Relaxed structures from a DFT study of N on Si's site in Si3N4 (P63/m)

They can include metastable forms, forms that only their symmetry keeps from distorting, and reference structures, such as a clean host or a free molecule. Many lattices were held, and may come from another functional. Learned potentials proposed many of the starting structures, and made any amorphous part.

A supercell with the defect (97 N and 71 Si atoms, charge -3), relaxed in r2SCAN:
168
Lattice="0 -13.173 0 11.4082 -6.5865 0 -3.8027 6.5865 11.6245" pbc="T T T"
N 8.642 -15.353 0.723
Si 5.347 -14.712 0.727
Si 10.025 -14.307 0.723
N 5.263 -12.959 0.732
N 8.98 -11.194 0.724
Si -0.198 -10.493 0.742
Si 7.386 -10.508 0.732
N -0.005 -8.765 0.73
N 4.812 -8.759 0.715
N 7.599 -8.79 0.736
Si 1.585 -8.08 0.728
Si 9.201 -8.116 0.717
Si 6.223 -7.75 0.726
N 1.378 -6.361 0.719
N 9.007 -6.384 0.728
N 5.171 -4.73 0.727
Si 3.615 -3.85 0.718
N 3.912 -2.267 0.692
N 1.069 -2.217 0.732
N 1.383 -11.153 0.762
N 10.387 -17.57 2.194
Si 7.814 -15.84 2.173
N 6.271 -15.107 2.189
N 9.993 -13.352 2.177
Si 5.138 -12.027 2.178
Si 2.227 -11.685 2.22
Si 9.839 -11.616 2.172
N 6.577 -10.997 2.187
N 3.81 -10.925 2.184
Si 4.011 -9.238 2.18
N 2.436 -8.506 2.18
N 10.041 -8.537 2.182
N 6.218 -6.811 2.189
Si 1.39 -5.401 2.171
Si 8.992 -5.427 2.178
Si 6.011 -5.084 2.168
N 0.016 -4.35 2.179
N 2.805 -4.433 2.179
N 7.608 -4.392 2.18
Si 0.262 -2.607 2.169
N 2.511 -13.271 2.332
N 8.638 -15.349 3.626
Si 5.393 -14.688 3.615
Si 10.02 -14.306 3.625
N 5.254 -12.958 3.647
N 8.988 -11.193 3.635
Si -0.205 -10.475 3.645
Si 7.393 -10.504 3.628
N -0.009 -8.754 3.63
N 7.616 -8.786 3.647
N 4.821 -8.742 3.64
Si 1.587 -8.087 3.631
Si 9.209 -8.102 3.629
Si 6.237 -7.747 3.638
N 1.389 -6.366 3.631
N 9.016 -6.377 3.636
N 5.18 -4.63 3.627
Si 3.595 -3.894 3.612
Si 2.445 -1.11 3.586
N 1.381 -11.111 3.67
N 1.03 -2.161 3.66
N 3.818 -2.197 3.68
Si 5.186 -12.019 5.084
Si 2.208 -11.672 5.08
N 3.805 -10.977 5.094
N 6.59 -10.99 5.094
Si 4.008 -9.263 5.082
N 2.434 -8.532 5.085
N -1.421 -6.783 5.087
N 6.207 -6.792 5.091
Si 1.379 -5.423 5.082
Si 8.988 -5.425 5.085
Si -1.59 -5.058 5.092
Si 6.011 -5.065 5.075
N -0.002 -4.384 5.099
N 2.786 -4.417 5.079
N 7.604 -4.388 5.074
Si 0.224 -2.663 5.083
Si 7.814 -2.668 5.067
N -1.373 -1.968 5.092
N 6.233 -1.969 5.082
N 2.384 -0.213 5.134
N -1.021 2.182 5.094
N 8.622 -15.353 6.514
N 5.222 -12.969 6.543
N 8.979 -11.202 6.549
Si -0.202 -10.504 6.548
Si 7.397 -10.497 6.545
N 0 -8.783 6.527
N 4.821 -8.765 6.536
N 7.606 -8.78 6.546
Si 1.591 -8.103 6.54
Si 9.199 -8.103 6.54
Si -1.386 -7.742 6.539
Si 6.222 -7.744 6.54
N 1.398 -6.379 6.537
N 9.018 -6.381 6.535
N 5.166 -4.627 6.529
Si 3.582 -3.915 6.531
Si 5.389 -1.525 6.53
Si 2.411 -1.158 6.55
N 1.384 -11.196 6.55
N 1.013 -2.189 6.559
N 3.797 -2.201 6.556
N 7.591 -4.416 7.943
Si 5.19 -12.022 7.996
N 3.806 -10.983 7.994
N 6.588 -10.994 7.998
Si 4.014 -9.264 7.994
N 2.437 -8.545 7.99
N -1.407 -6.799 7.989
N 6.182 -6.798 7.989
Si 1.363 -5.439 7.998
Si -1.606 -5.08 8.016
Si 6.002 -5.075 7.983
N -0.015 -4.397 7.997
N 2.775 -4.429 7.986
Si 0.197 -2.686 8
Si 7.808 -2.704 7.959
N -1.378 -1.96 7.997
N 6.222 -1.985 7.979
N 2.376 -0.215 8.012
Si -2.42 1.154 7.993
Si 2.209 1.513 8.001
N -1.006 2.156 7.994
N 0.009 -8.786 9.409
N 4.84 -8.776 9.438
N 7.603 -8.772 9.448
Si -1.41 -7.791 9.45
N 1.382 -6.385 9.449
N 5.164 -4.626 9.432
Si 3.581 -3.924 9.441
N 3.78 -2.209 9.422
Si 5.376 -1.54 9.438
N -2.413 0.212 9.445
N 5.221 0.197 9.443
N -2.751 4.317 9.351
Si 7.401 -10.492 9.457
Si 1.594 -8.113 9.462
Si 6.222 -7.731 9.452
N -2.426 -4.592 9.458
N 1.001 -2.204 9.459
Si -2.215 -1.506 9.454
Si 2.402 -1.175 9.451
N 1.386 1.97 9.453
Si -0.209 2.673 9.467
Si 5.195 -12.023 10.902
N 3.811 -10.982 10.895
N 6.589 -10.989 10.907
Si 4.017 -9.258 10.896
N 2.479 -8.51 10.883
N -1.737 -6.881 10.883
N 6.19 -6.767 10.894
Si 1.373 -5.453 10.92
Si 6.046 -5.015 10.89
N -0.04 -4.45 10.904
N 2.769 -4.407 10.893
N 7.61 -4.33 10.861
Si 0.182 -2.723 10.908
N -1.377 -1.959 10.902
N 6.151 -2.039 10.876
N 2.413 -0.226 10.89
Si -2.441 1.206 10.895
Si 2.213 1.501 10.91
N -0.997 2.136 10.894
Si -3.552 4.088 10.894
Si -1.655 -5.148 10.958
N -2.951 5.756 11.547
